Relaxed structures from a DFT study of these cases:
- Ca3Zr2O7 (Cmc21)
- Ruddlesden-Popper Ca3Zr2O7; stress-free
- perovskite CaZrO3; stress-free
- rock-salt CaO; stress-free

They can include metastable forms, forms that only their symmetry keeps from distorting, and reference structures, such as a clean host or a free molecule. Many lattices were held, and may come from another functional. Learned potentials proposed many of the starting structures, and made any amorphous part.

A crystal, started in the Ruddlesden–Popper n = 2 structure (Ca3Zr2O7), relaxed in PBEsol with the lattice free:
{"group": "Cmc2_1", "cell": {"a": 19.691, "b": 5.603, "c": 5.775}, "sites": [["Ca", "4a", 0, 0.2397, 0.5585], ["Ca", "8b", 0.1931, 0.2425, 0.4494], ["O", "4a", 0, 0.3586, 0.9647], ["O", "8b", 0.0789, 0.0553, 0.3122], ["O", "8b", 0.1239, 0.4472, 0.7081], ["O", "8b", 0.2015, 0.1476, 0.0533], ["Zr", "8b", 0.1018, 0.2505, 0.005]]}

A crystal, started in the Ruddlesden–Popper n = 2 structure (Ca3Zr2O7), relaxed in r2SCAN+rVV10 with the lattice free:
{"group": "Cmc2_1", "cell": {"a": 19.742, "b": 5.614, "c": 5.788}, "sites": [["Ca", "4a", 0, 0.2392, 0.5591], ["Ca", "8b", 0.1932, 0.2434, 0.4493], ["O", "4a", 0, 0.3586, 0.9652], ["O", "8b", 0.0789, 0.055, 0.3117], ["O", "8b", 0.1237, 0.4471, 0.7083], ["O", "8b", 0.2014, 0.1479, 0.0529], ["Zr", "8b", 0.1017, 0.2505, 0.0053]]}

A crystal, started in the Ruddlesden–Popper n = 2 structure (Ca3Zr2O7), relaxed in LDA with the lattice free:
{"group": "Cmc2_1", "cell": {"a": 19.472, "b": 5.545, "c": 5.73}, "sites": [["Ca", "4a", 0, 0.2384, 0.5609], ["Ca", "8b", 0.1935, 0.2443, 0.4474], ["O", "4a", 0, 0.3621, 0.9627], ["O", "8b", 0.0782, 0.0562, 0.3126], ["O", "8b", 0.1248, 0.4466, 0.7077], ["O", "8b", 0.2018, 0.144, 0.0552], ["Zr", "8b", 0.1018, 0.2504, 0.0051]]}
